Relaxed structures from a DFT study of an O vacancy holding one H in amorphous Ga-Zn oxide (Ga:Zn = 5:1)

They can include metastable forms and reference structures, such as a clean host or a free molecule. Learned potentials proposed many of the starting structures, and made any amorphous part.

A periodic cell (Ga60HO101Zn12, charge -1), relaxed in r2SCAN:
174
Lattice="12.78 0 0 0 12.78 0 0 0 12.78" pbc="T T T"
O 12.565 5.157 0.01
Ga 1.47 5.962 0.05
Ga 3.369 3.453 0.134
Zn 9.422 3.908 0.167
O 7.069 5.502 0.448
Ga 10.184 8.512 0.351
O 4.606 2.035 0.6
Ga 7.313 9.284 0.61
O 10.799 10.252 0.628
O 8.039 2.485 0.742
O 10.882 2.652 0.839
O 0.731 9.439 0.824
Ga 0.074 3.381 0.931
O 2.173 12.52 0.871
O 8.575 7.955 1.052
O 1.978 3.973 1.242
Ga 0.446 0.05 1.391
Ga 6.306 2.251 1.429
Ga 7.882 12.413 1.376
O 9.823 5.327 1.475
Zn 3.924 0.364 1.567
Zn 5.479 5.004 1.608
Ga 8.29 6.255 1.589
Ga 4.563 7.767 1.574
O 1.493 6.623 1.817
O 7.749 10.653 1.826
O 11.227 8.065 1.878
O 6.213 8.428 1.989
O 9.381 0.284 2.19
O 6.493 0.577 2.179
O 0.606 1.765 2.154
Ga 9.584 2.143 2.204
Ga 1.457 8.452 2.159
O 3.28 8.913 2.258
Ga 11.72 9.907 2.312
Zn 11.245 6.197 2.457
O 4.452 6.252 2.528
O 12.527 4.351 2.595
O 12.297 11.812 2.611
O 5.917 3.507 2.703
Ga 1.6 5.078 2.952
O 4.454 11.915 3.031
O 3.693 1.729 3.225
O 7.343 6.12 3.176
O 8.67 3.331 3.398
O 0.372 9.194 3.446
Ga 1.916 1.753 3.512
Ga 8.476 10.384 3.498
O 10.279 10.618 3.469
Ga 10.755 12.497 3.504
O 10.909 1.686 3.56
Ga 12.177 2.956 3.833
Ga 6.715 7.871 3.763
O 3.023 4.314 3.949
Ga 7.094 4.414 3.948
Ga 5.876 0.04 3.951
O 8.421 8.635 4.09
Ga 3.781 9.038 4.073
Ga 4.588 2.933 4.364
O 10.844 6.443 4.376
O 7.416 11.705 4.393
Ga 3.263 11.993 4.43
O 1.69 0.176 4.512
Zn 4.24 5.904 4.494
O 5.529 9.314 4.494
O 0.994 2.769 4.697
O 0.943 5.623 4.659
O 3.154 7.476 4.748
O 6.222 1.74 4.761
O 2.683 10.302 4.818
O 5.509 4.463 5.023
Ga 9.873 7.839 5.049
Ga 9.431 3.581 5.066
Ga 0.919 9.76 5.096
O 11.208 3.839 5.203
O 10.4 12.486 5.389
O 8.136 4.791 5.537
Ga 12.102 5.459 5.468
O 6.211 7.179 5.468
O 4.54 12.671 5.554
Ga 2.034 4.215 5.669
O 11.113 8.926 5.898
O 0.075 11.151 5.882
O 8.966 2.159 6.134
O 3.568 2.711 6.072
Ga 0.755 0.038 6.181
O 1.047 8.307 6.244
Ga 7.526 11.46 6.213
Ga 7.128 1.737 6.405
Ga 5.622 8.849 6.386
Zn 10.891 10.835 6.375
Ga 7.401 6.186 6.487
Ga 10.405 1.058 6.599
O 3.212 5.469 6.556
Ga 2.63 7.261 6.591
O 8.865 7.367 6.578
O 8.898 10.348 6.616
Ga 3.841 1.048 6.842
O 12.3 1.337 6.825
O 0.629 4.285 6.896
O 6.043 10.607 6.912
O 11.67 6.31 7.048
Zn 4.814 4.367 7.124
Ga 12.227 8.054 7.08
O 3.97 8.515 7.114
O 7.154 0.111 7.272
O 2.2 0.172 7.322
O 6.139 2.805 7.46
Ga 8.494 8.87 7.627
Ga 0.023 2.877 7.848
O 6.255 5.704 7.851
O 6.743 8.372 7.948
O 9.851 0.889 8.346
O 11.705 11.401 8.267
O 11.119 3.561 8.419
Ga 5.745 11.719 8.4
O 4.497 0.382 8.465
Ga 11.191 5.384 8.556
O 2.096 7.495 8.556
Ga 3.263 9.085 8.744
O 1.815 10.372 8.699
O 12.059 8.593 8.797
Ga 2.852 12.028 8.897
Ga 5.949 7.103 9.01
O 1.395 2.696 9.108
O 9.663 6.332 9.085
Ga 0.047 10.233 9.117
O 4.496 3.958 9.166
O 9.175 9.302 9.246
O 4.251 10.719 9.168
Zn 9.622 2.616 9.314
Ga 6.203 3.125 9.26
Ga 10.975 12.662 9.356
O 7.989 3.764 9.484
Ga 2.722 4.032 9.746
Ga 1.516 6.251 9.8
O 4.564 8.029 9.845
Zn 10.488 8.05 9.848
O 12.373 5.811 9.914
O 6.957 11.386 9.908
Ga 8.492 5.387 10.148
O 12.145 0.993 10.21
O 2.134 0.021 10.439
O 6.856 6.342 10.504
Ga 8.595 10.563 10.46
Ga 1.166 1.608 10.617
O 6.271 1.938 10.653
O 10.137 11.648 10.71
O 12.735 10.29 11.008
O 9.718 1.953 11.156
O 2.916 2.704 11.244
Zn 4.523 1.484 11.284
O 9.806 4.95 11.391
O 1.258 7.316 11.452
Ga 4.491 8.928 11.463
Zn 7.906 1.568 11.624
Ga 11.427 5.866 11.554
O 2.862 9.77 11.589
Ga 6.127 11.634 11.579
O 10.913 7.638 11.675
Ga 11.356 1.595 11.933
Ga 1.131 9.1 11.88
O 4.571 12.45 11.943
Ga 5.809 5.975 11.986
O 8.544 9.589 11.978
Ga 11.408 11.2 12.011
Zn 2.746 11.714 11.983
O 0.262 2.444 12.083
H 2.717 5.414 12.119
O 5.843 9.908 12.263
O 7.548 12.536 12.367
O 4.787 4.564 12.547
O 4.701 7.411 12.533
O 11.976 12.775 12.759

A periodic cell (Ga60HO101Zn12, charge -1), relaxed in HSE06:
174
Lattice="12.78 0 0 0 12.78 0 0 0 12.78" pbc="T T T"
O 12.563 5.15 -0.001
Ga 3.367 3.457 0.128
Ga 1.461 5.958 0.051
Zn 9.434 3.919 0.185
Ga 10.191 8.51 0.352
O 7.054 5.515 0.453
O 4.612 2.047 0.604
Ga 7.32 9.298 0.61
O 10.818 10.243 0.616
O 8.036 2.487 0.746
O 10.877 2.649 0.838
O 0.741 9.423 0.82
Ga 0.079 3.375 0.925
O 2.171 12.516 0.869
O 8.575 7.959 1.033
O 1.974 3.974 1.23
Ga 0.446 0.052 1.385
Ga 6.31 2.25 1.441
Ga 7.881 12.419 1.38
O 9.803 5.339 1.49
Zn 3.908 0.381 1.575
Zn 5.467 5.004 1.611
Ga 8.274 6.269 1.586
Ga 4.579 7.781 1.577
O 1.491 6.618 1.816
O 7.755 10.661 1.828
O 11.224 8.075 1.881
O 6.225 8.441 1.992
O 0.618 1.759 2.148
O 9.377 0.288 2.195
O 6.498 0.58 2.188
Ga 9.583 2.142 2.206
Ga 1.457 8.446 2.158
O 3.279 8.897 2.268
Ga 11.719 9.912 2.31
Zn 11.214 6.215 2.473
O 4.481 6.277 2.54
O 12.527 4.339 2.585
O 12.294 11.816 2.601
O 5.926 3.513 2.701
Ga 1.579 5.072 2.947
O 4.45 11.932 3.031
O 3.684 1.742 3.23
O 7.347 6.128 3.18
O 8.665 3.325 3.4
O 0.377 9.2 3.44
O 10.915 1.687 3.548
Ga 1.91 1.754 3.519
Ga 8.478 10.386 3.496
O 10.277 10.626 3.457
Ga 10.757 12.5 3.497
Ga 12.17 2.962 3.83
Ga 6.716 7.875 3.767
O 3.001 4.318 3.944
Ga 7.089 4.423 3.945
Ga 5.875 0.034 3.952
O 8.421 8.642 4.096
Ga 3.772 9.025 4.08
Ga 4.59 2.918 4.383
O 10.834 6.454 4.389
O 7.41 11.693 4.397
Ga 3.261 11.989 4.427
O 1.697 0.181 4.522
Zn 4.219 5.891 4.485
O 5.517 9.3 4.498
O 0.919 5.617 4.65
O 0.985 2.773 4.69
O 6.214 1.727 4.769
O 3.15 7.472 4.764
O 2.68 10.299 4.803
O 5.501 4.458 5.014
Ga 9.417 3.576 5.065
Ga 9.862 7.843 5.065
Ga 0.922 9.755 5.094
O 11.191 3.847 5.186
O 10.418 12.49 5.383
O 8.128 4.791 5.531
Ga 12.086 5.458 5.468
O 6.223 7.187 5.471
O 4.536 12.661 5.549
Ga 2.017 4.228 5.656
O 11.106 8.923 5.906
O 0.085 11.146 5.882
O 8.968 2.151 6.13
O 3.574 2.695 6.071
Ga 0.757 0.032 6.185
O 1.045 8.306 6.247
Ga 7.521 11.45 6.214
Ga 7.129 1.73 6.407
Ga 5.619 8.842 6.387
Zn 10.895 10.836 6.375
Ga 7.396 6.185 6.487
Ga 10.412 1.057 6.593
O 3.196 5.463 6.553
Ga 2.631 7.259 6.6
O 8.857 7.367 6.588
O 8.894 10.348 6.624
Ga 3.836 1.031 6.833
O 12.305 1.336 6.824
O 0.62 4.276 6.884
O 6.049 10.596 6.919
Zn 4.806 4.362 7.125
O 11.677 6.309 7.051
Ga 12.226 8.053 7.077
O 3.97 8.513 7.116
O 7.155 0.103 7.263
O 2.201 0.163 7.323
O 6.159 2.809 7.459
Ga 8.486 8.872 7.631
Ga 0.026 2.876 7.846
O 6.25 5.712 7.849
O 6.741 8.366 7.948
O 9.867 0.889 8.338
O 11.716 11.401 8.272
O 4.499 0.367 8.449
O 11.131 3.565 8.426
Ga 5.744 11.709 8.401
Ga 11.202 5.384 8.558
O 2.11 7.492 8.561
Ga 3.268 9.085 8.742
O 1.82 10.369 8.71
O 12.057 8.6 8.788
Ga 2.855 12.025 8.896
Ga 5.953 7.103 9.014
O 1.388 2.701 9.114
O 9.676 6.321 9.095
Ga 0.054 10.231 9.118
O 4.497 3.949 9.161
O 4.25 10.716 9.162
Zn 9.633 2.615 9.315
Ga 6.213 3.133 9.253
O 9.163 9.292 9.252
Ga 10.98 12.661 9.353
O 7.997 3.77 9.479
Ga 2.729 4.025 9.749
Ga 1.521 6.254 9.806
O 4.574 8.035 9.849
Zn 10.491 8.048 9.844
O 12.378 5.815 9.915
O 6.959 11.387 9.91
O 12.147 0.981 10.216
Ga 8.497 5.384 10.151
O 2.135 0.024 10.431
O 6.853 6.328 10.503
Ga 8.597 10.562 10.457
Ga 1.161 1.604 10.611
O 6.282 1.96 10.653
O 10.146 11.637 10.698
O 12.741 10.282 11.007
O 9.726 1.94 11.15
O 2.922 2.708 11.243
Zn 4.542 1.497 11.292
O 9.803 4.952 11.399
Ga 11.425 5.865 11.548
O 1.266 7.315 11.454
Ga 4.495 8.932 11.464
Zn 7.912 1.572 11.631
O 2.869 9.771 11.595
Ga 6.134 11.633 11.581
O 10.903 7.63 11.677
Ga 11.356 1.588 11.934
Ga 1.142 9.099 11.88
O 4.581 12.456 11.923
Ga 5.805 5.981 11.989
O 8.541 9.61 11.981
Ga 11.415 11.197 12.002
Zn 2.759 11.723 11.977
O 0.262 2.43 12.084
H 2.709 5.415 12.105
O 5.848 9.911 12.259
O 7.542 12.543 12.376
O 4.712 7.423 12.54
O 4.769 4.587 12.557
O 11.975 12.77 12.758

A periodic cell (Ga60O102Zn12), relaxed in r2SCAN:
174
Lattice="12.78 0 0 0 12.78 0 0 0 12.78" pbc="T T T"
Ga 3.432 3.31 0.077
Zn 9.43 3.866 0.105
Ga 10.118 8.595 0.293
O 6.969 5.451 0.424
O 4.703 2.012 0.592
Ga 7.295 9.27 0.611
O 10.774 10.321 0.62
O 8.089 2.455 0.732
O 10.916 2.665 0.83
O 1.99 4.169 0.836
Ga 0.061 3.407 0.885
O 0.709 9.581 0.907
O 2.209 12.582 0.854
O 8.542 7.922 1
Ga 0.491 0.12 1.405
O 9.775 5.306 1.417
Ga 7.932 12.411 1.355
Ga 6.384 2.237 1.456
Ga 8.225 6.221 1.518
Zn 3.949 0.38 1.581
Zn 5.358 4.95 1.562
Ga 4.54 7.766 1.555
O 1.519 6.639 1.684
O 11.214 8.12 1.787
O 7.769 10.652 1.803
O 6.184 8.444 1.972
O 0.714 1.867 2.124
Ga 1.447 8.45 2.138
O 9.419 0.293 2.187
O 6.541 0.558 2.181
Ga 9.615 2.156 2.198
O 3.265 8.928 2.221
Zn 11.125 6.293 2.35
Ga 11.763 9.942 2.256
O 4.463 6.261 2.523
O 12.585 4.386 2.564
O 12.341 11.862 2.61
O 5.95 3.52 2.671
Ga 1.501 5.274 2.981
O 4.466 11.937 3.029
O 3.724 1.796 3.204
O 7.357 6.148 3.151
O 8.676 3.336 3.379
O 0.35 9.15 3.45
O 10.953 1.721 3.543
Ga 8.51 10.414 3.47
O 10.317 10.631 3.458
Ga 10.792 12.514 3.5
Ga 1.96 1.864 3.563
Ga 6.697 7.884 3.735
Ga 12.19 3.015 3.825
Ga 5.914 0.009 3.94
O 2.853 4.355 3.86
Ga 7.091 4.457 3.908
Ga 3.761 9.056 4.036
O 8.389 8.681 4.07
O 10.728 6.53 4.276
Ga 4.689 2.847 4.41
Zn 4.173 5.873 4.444
O 7.442 11.704 4.389
Ga 3.272 12.017 4.428
O 1.728 0.244 4.507
O 5.503 9.322 4.476
O 6.276 1.717 4.748
O 0.844 5.718 4.706
O 3.097 7.489 4.675
O 0.95 2.777 4.771
O 2.673 10.327 4.785
Ga 9.414 3.588 5.049
O 5.477 4.46 4.968
Ga 9.821 7.926 5.037
Ga 0.913 9.779 5.073
O 11.191 3.915 5.173
Ga 11.942 5.604 5.344
O 6.202 7.186 5.441
O 10.418 12.514 5.38
O 8.106 4.789 5.518
O 4.565 12.678 5.548
Ga 1.961 4.261 5.651
O 0.082 11.188 5.848
O 11.116 8.938 5.899
O 3.599 2.696 6.043
O 8.989 2.178 6.144
Ga 0.778 0.067 6.161
Ga 7.538 11.45 6.208
O 1.056 8.351 6.264
Ga 7.161 1.728 6.409
Ga 5.611 8.847 6.357
Zn 10.905 10.854 6.356
O 3.223 5.49 6.457
Ga 7.384 6.196 6.466
Ga 2.612 7.266 6.52
Ga 10.433 1.077 6.6
O 8.848 7.381 6.558
O 8.911 10.342 6.605
Ga 3.868 1.043 6.849
O 12.323 1.344 6.861
O 6.051 10.598 6.899
O 0.759 4.298 7.043
O 11.662 6.322 7.011
Zn 4.788 4.367 7.072
Ga 12.23 8.069 7.075
O 3.956 8.487 7.085
O 7.167 0.102 7.269
O 2.222 0.168 7.317
O 6.115 2.788 7.422
Ga 8.473 8.874 7.622
O 6.222 5.694 7.819
Ga 0.069 2.881 7.878
O 6.726 8.359 7.931
O 9.856 0.891 8.338
O 11.706 11.364 8.263
O 11.155 3.564 8.436
Ga 5.756 11.705 8.393
O 4.509 0.378 8.485
Ga 11.169 5.386 8.511
O 2.116 7.446 8.562
Ga 3.275 9.069 8.715
O 1.823 10.334 8.679
O 12.12 8.553 8.821
Ga 2.854 11.994 8.876
O 9.638 6.333 9.034
Ga 5.911 7.095 8.981
O 4.489 3.954 9.145
Ga 0.063 10.227 9.13
O 4.259 10.702 9.14
O 1.423 2.669 9.188
Ga 6.229 3.134 9.21
O 9.184 9.305 9.229
Zn 9.639 2.624 9.298
Ga 10.975 12.643 9.327
O 8.002 3.775 9.399
O 4.544 8.034 9.831
Zn 10.485 8.038 9.806
Ga 2.838 3.735 9.879
O 12.286 5.902 9.906
Ga 1.269 6.571 9.887
O 6.976 11.369 9.894
Ga 8.452 5.4 10.092
O 12.13 0.97 10.198
Ga 8.62 10.562 10.449
O 2.079 12.692 10.418
O 6.809 6.324 10.473
Ga 1.143 1.498 10.636
O 6.331 1.969 10.62
O 10.137 11.671 10.705
O 2.143 5.186 10.794
O 12.726 10.301 11.019
Zn 4.656 1.358 11.237
O 9.735 2.017 11.162
O 3.009 2.436 11.261
O 9.73 4.979 11.364
Ga 4.465 8.924 11.454
Zn 7.941 1.545 11.603
Ga 11.325 5.9 11.569
O 1.23 7.392 11.609
O 10.866 7.678 11.648
O 2.851 9.782 11.621
Ga 6.169 11.577 11.577
Ga 11.368 1.606 11.924
Ga 5.746 5.974 11.948
O 4.609 12.38 11.941
Ga 1.115 9.19 11.98
O 8.559 9.608 11.984
Ga 11.415 11.25 12.01
Zn 2.764 11.722 11.995
O 0.283 2.43 12.058
O 5.86 9.859 12.234
O 7.569 12.53 12.348
O 4.587 4.668 12.492
O 4.643 7.405 12.516
O 12.482 5.154 12.747
Ga 1.468 5.781 12.65
O 12.016 0.029 12.764

A periodic cell (Ga60HO101Zn12, charge +1), relaxed in r2SCAN:
174
Lattice="12.78 0 0 0 12.78 0 0 0 12.78" pbc="T T T"
Zn 9.459 3.877 0.124
O 12.438 5.206 0.1
Ga 1.374 5.887 0.23
Ga 10.111 8.618 0.279
O 6.945 5.375 0.444
Ga 7.316 9.305 0.607
O 10.825 10.333 0.615
O 4.69 2.069 0.661
O 8.101 2.474 0.739
O 2.003 4.18 0.727
O 10.948 2.659 0.832
O 0.744 9.412 0.809
Ga 0.096 3.383 0.92
O 8.508 7.876 0.887
O 2.255 12.535 0.875
Ga 0.518 0.1 1.349
Ga 7.96 12.438 1.341
Ga 6.386 2.267 1.456
Zn 5.281 4.917 1.532
O 9.735 5.28 1.481
Ga 8.186 6.209 1.514
Zn 3.938 0.461 1.626
Ga 4.604 7.814 1.574
O 11.128 8.162 1.839
O 7.815 10.677 1.801
O 1.457 6.674 1.923
O 6.229 8.499 2.015
O 0.75 1.835 2.086
O 9.441 0.312 2.188
O 6.561 0.576 2.171
Ga 9.623 2.175 2.2
Ga 1.492 8.53 2.186
O 3.306 8.939 2.281
Ga 11.715 9.955 2.29
Zn 11.048 6.337 2.351
O 4.452 6.279 2.484
O 12.639 4.351 2.624
O 12.331 11.879 2.554
O 5.937 3.543 2.697
O 4.473 11.991 3.091
O 3.692 1.813 3.25
Ga 1.451 5.301 3.182
O 7.346 6.174 3.162
O 8.664 3.323 3.394
O 0.359 9.229 3.447
Ga 8.516 10.447 3.482
O 10.325 10.654 3.478
Ga 10.807 12.536 3.494
O 10.966 1.735 3.554
Ga 1.923 1.786 3.565
Ga 6.722 7.91 3.767
Ga 5.949 0.032 3.923
Ga 12.181 3.026 3.894
O 2.881 4.398 3.908
Ga 7.087 4.481 3.914
O 8.407 8.71 4.082
Ga 3.771 9.021 4.109
O 10.712 6.55 4.291
Ga 4.689 2.858 4.415
Zn 4.228 5.888 4.396
O 7.449 11.722 4.411
O 1.725 0.201 4.547
O 5.509 9.321 4.518
Ga 3.307 12.012 4.517
O 3.122 7.431 4.734
O 6.253 1.719 4.757
O 0.966 2.749 4.788
O 2.692 10.31 4.834
O 0.819 5.642 4.887
O 5.458 4.477 5.001
Ga 9.388 3.562 5.065
Ga 9.823 7.966 5.054
Ga 0.921 9.779 5.107
O 11.165 3.909 5.223
Ga 11.863 5.614 5.368
O 10.422 12.5 5.372
O 8.106 4.795 5.521
O 6.233 7.19 5.464
Ga 2.061 4.126 5.666
O 4.545 12.707 5.67
O 11.152 8.923 5.905
O 0.08 11.177 5.876
O 3.554 2.722 6.062
Ga 0.769 0.05 6.197
O 8.957 2.154 6.154
Ga 7.535 11.444 6.229
O 1.075 8.334 6.275
Ga 7.129 1.719 6.425
Ga 5.627 8.84 6.397
Zn 10.916 10.846 6.374
Ga 7.42 6.208 6.485
Ga 10.389 1.041 6.601
O 3.094 5.417 6.644
Ga 2.613 7.232 6.581
O 8.891 7.386 6.589
O 8.927 10.345 6.61
Ga 3.832 1.088 6.927
O 12.285 1.312 6.869
O 6.055 10.595 6.923
O 0.747 4.044 7.091
Zn 4.809 4.418 7.102
O 11.783 6.255 7.084
Ga 12.254 8.038 7.092
O 3.978 8.442 7.121
O 7.137 0.097 7.294
O 2.2 0.184 7.373
O 6.103 2.8 7.424
H 1.141 4.667 7.716
Ga 8.505 8.887 7.652
O 6.261 5.705 7.839
O 6.762 8.364 7.946
Ga 12.717 2.637 8.138
O 9.842 0.877 8.349
O 11.749 11.39 8.278
Ga 5.759 11.726 8.405
O 11.13 3.57 8.49
O 4.491 0.46 8.609
Ga 11.221 5.394 8.611
O 2.096 7.445 8.632
Ga 3.274 9.045 8.739
O 1.817 10.309 8.669
O 12.064 8.565 8.802
Ga 2.797 11.956 8.895
Ga 5.955 7.105 9.002
O 4.526 3.984 9.141
O 9.707 6.364 9.092
Ga 0.06 10.193 9.126
O 4.246 10.726 9.091
O 1.478 2.658 9.159
Ga 6.264 3.205 9.207
Zn 9.598 2.609 9.306
O 9.188 9.34 9.261
Ga 11.017 12.676 9.331
O 8.035 3.823 9.401
Ga 2.8 3.971 9.796
O 4.587 8.044 9.845
Ga 1.594 6.21 9.907
Zn 10.492 8.089 9.858
O 6.992 11.399 9.898
O 12.174 1.165 10.015
O 12.432 5.813 9.97
Ga 8.503 5.427 10.13
O 2.072 12.703 10.444
O 6.867 6.354 10.496
Ga 8.648 10.625 10.466
Zn 4.524 1.261 10.626
O 6.315 2.002 10.586
Ga 1.231 1.565 10.659
O 10.223 11.679 10.708
O 0.009 10.189 11.013
O 3.028 2.537 11.134
O 9.739 1.995 11.163
O 9.784 4.996 11.395
Ga 4.546 8.958 11.454
Zn 7.902 1.594 11.6
Ga 11.392 5.911 11.567
O 1.541 7.147 11.642
O 2.896 9.759 11.57
Ga 6.174 11.668 11.573
O 10.961 7.699 11.676
O 4.598 12.483 11.761
Ga 11.39 1.637 11.889
Ga 1.213 9.031 11.903
O 0.289 2.478 12.037
Ga 5.787 5.994 11.956
O 8.607 9.659 11.998
Ga 11.51 11.198 11.991
Zn 2.818 11.71 12.004
O 5.882 9.952 12.262
O 7.607 12.559 12.337
O 4.495 4.788 12.426
O 4.775 7.477 12.542
O 12.134 0.031 12.621
Ga 3.49 3.301 12.755

A periodic cell (Ga60HO101Zn12, charge +1), relaxed in HSE06:
174
Lattice="12.78 0 0 0 12.78 0 0 0 12.78" pbc="T T T"
Zn 9.467 3.889 0.144
O 12.438 5.195 0.082
Ga 1.362 5.885 0.227
Ga 10.107 8.626 0.276
O 6.939 5.396 0.442
Ga 7.315 9.317 0.613
O 10.838 10.33 0.605
O 4.684 2.083 0.672
O 8.094 2.476 0.74
O 2.003 4.182 0.704
O 10.942 2.658 0.834
O 0.752 9.398 0.803
Ga 0.102 3.376 0.913
O 8.506 7.891 0.893
O 2.252 12.527 0.88
Ga 7.958 12.444 1.345
Ga 0.519 0.097 1.353
Ga 6.384 2.265 1.462
Zn 5.284 4.917 1.528
O 9.717 5.303 1.489
Ga 8.168 6.228 1.51
Zn 3.923 0.475 1.635
Ga 4.61 7.816 1.574
O 11.121 8.182 1.837
O 7.813 10.685 1.806
O 1.448 6.669 1.918
O 6.229 8.506 2.019
O 0.761 1.826 2.089
O 9.434 0.316 2.195
O 6.564 0.58 2.178
Ga 9.622 2.171 2.201
Ga 1.486 8.524 2.183
O 3.301 8.92 2.286
Ga 11.709 9.965 2.29
Zn 10.997 6.377 2.374
O 4.465 6.284 2.479
O 12.647 4.329 2.612
O 12.327 11.881 2.555
O 5.95 3.547 2.692
O 4.472 12.005 3.095
Ga 1.428 5.298 3.174
O 7.341 6.182 3.162
O 3.688 1.824 3.265
O 8.665 3.322 3.392
O 0.362 9.237 3.441
O 10.97 1.734 3.547
Ga 8.515 10.449 3.481
O 10.317 10.664 3.469
Ga 10.806 12.54 3.492
Ga 1.921 1.79 3.574
Ga 6.722 7.917 3.771
Ga 5.953 0.027 3.921
Ga 12.178 3.027 3.889
O 2.858 4.406 3.898
Ga 7.084 4.489 3.907
O 8.405 8.718 4.091
Ga 3.766 9.015 4.108
O 10.7 6.566 4.31
Ga 4.7 2.84 4.437
Zn 4.21 5.875 4.378
O 7.445 11.713 4.416
O 5.499 9.311 4.522
Ga 3.307 12.01 4.516
O 1.731 0.207 4.56
O 3.128 7.431 4.743
O 6.253 1.704 4.766
O 0.96 2.755 4.785
O 2.689 10.31 4.817
O 0.797 5.636 4.875
O 5.452 4.47 4.991
Ga 9.378 3.56 5.062
Ga 9.809 7.975 5.077
Ga 0.925 9.776 5.103
O 11.153 3.916 5.205
Ga 11.85 5.616 5.368
O 10.443 12.504 5.373
O 8.101 4.798 5.512
O 6.244 7.202 5.466
Ga 2.059 4.137 5.649
O 4.538 12.702 5.669
O 11.147 8.922 5.915
O 0.095 11.169 5.884
O 8.964 2.148 6.146
O 3.56 2.714 6.066
Ga 0.774 0.042 6.203
Ga 7.532 11.436 6.231
O 1.073 8.329 6.269
Ga 7.138 1.711 6.428
Ga 5.623 8.838 6.397
Zn 10.922 10.846 6.38
Ga 7.415 6.206 6.483
Ga 10.398 1.042 6.599
O 3.087 5.418 6.635
Ga 2.618 7.235 6.582
O 8.88 7.388 6.602
O 8.921 10.342 6.619
Ga 3.826 1.075 6.923
O 12.295 1.314 6.869
O 6.059 10.59 6.928
O 0.769 4.055 7.09
Zn 4.808 4.415 7.103
O 11.779 6.256 7.081
Ga 12.256 8.037 7.088
O 3.975 8.447 7.119
O 7.141 0.089 7.288
O 2.201 0.178 7.379
O 6.131 2.808 7.42
H 1.185 4.657 7.714
Ga 8.492 8.891 7.66
O 6.256 5.715 7.835
O 6.754 8.365 7.947
Ga 12.73 2.654 8.11
O 9.86 0.882 8.344
O 11.754 11.39 8.285
Ga 5.759 11.72 8.406
O 11.149 3.575 8.489
O 4.497 0.452 8.596
Ga 11.231 5.395 8.612
O 2.107 7.444 8.632
Ga 3.278 9.046 8.738
O 1.821 10.307 8.684
O 12.064 8.571 8.792
Ga 2.799 11.953 8.897
Ga 5.96 7.108 9.004
O 4.527 3.966 9.131
O 9.717 6.35 9.101
Ga 0.063 10.192 9.128
O 4.244 10.727 9.082
O 1.459 2.661 9.165
Ga 6.273 3.203 9.2
Zn 9.617 2.612 9.314
O 9.174 9.327 9.27
Ga 11.016 12.672 9.333
O 8.041 3.824 9.403
Ga 2.804 3.964 9.791
O 4.595 8.05 9.845
Ga 1.594 6.214 9.906
Zn 10.496 8.083 9.85
O 6.995 11.394 9.9
O 12.169 1.134 10.05
O 12.432 5.822 9.971
Ga 8.507 5.421 10.134
O 2.083 12.713 10.439
O 6.864 6.343 10.491
Ga 8.649 10.617 10.469
Zn 4.53 1.262 10.616
O 6.319 2.006 10.578
Ga 1.219 1.56 10.653
O 10.227 11.663 10.701
O 0.014 10.183 11.012
O 3.029 2.542 11.124
O 9.744 1.98 11.162
O 9.782 4.993 11.401
Ga 4.548 8.957 11.454
Zn 7.903 1.594 11.606
Ga 11.386 5.91 11.565
O 1.54 7.144 11.641
O 2.903 9.757 11.576
Ga 6.18 11.665 11.573
O 10.94 7.691 11.677
O 4.608 12.481 11.744
Ga 11.389 1.623 11.895
Ga 1.224 9.03 11.901
O 0.29 2.457 12.046
Ga 5.784 5.999 11.953
O 8.604 9.668 12.007
Ga 11.516 11.198 11.985
Zn 2.828 11.719 12.003
O 5.886 9.95 12.256
O 7.598 12.561 12.347
O 4.506 4.784 12.422
O 4.779 7.48 12.544
O 12.126 0.023 12.637
Ga 3.492 3.306 12.74
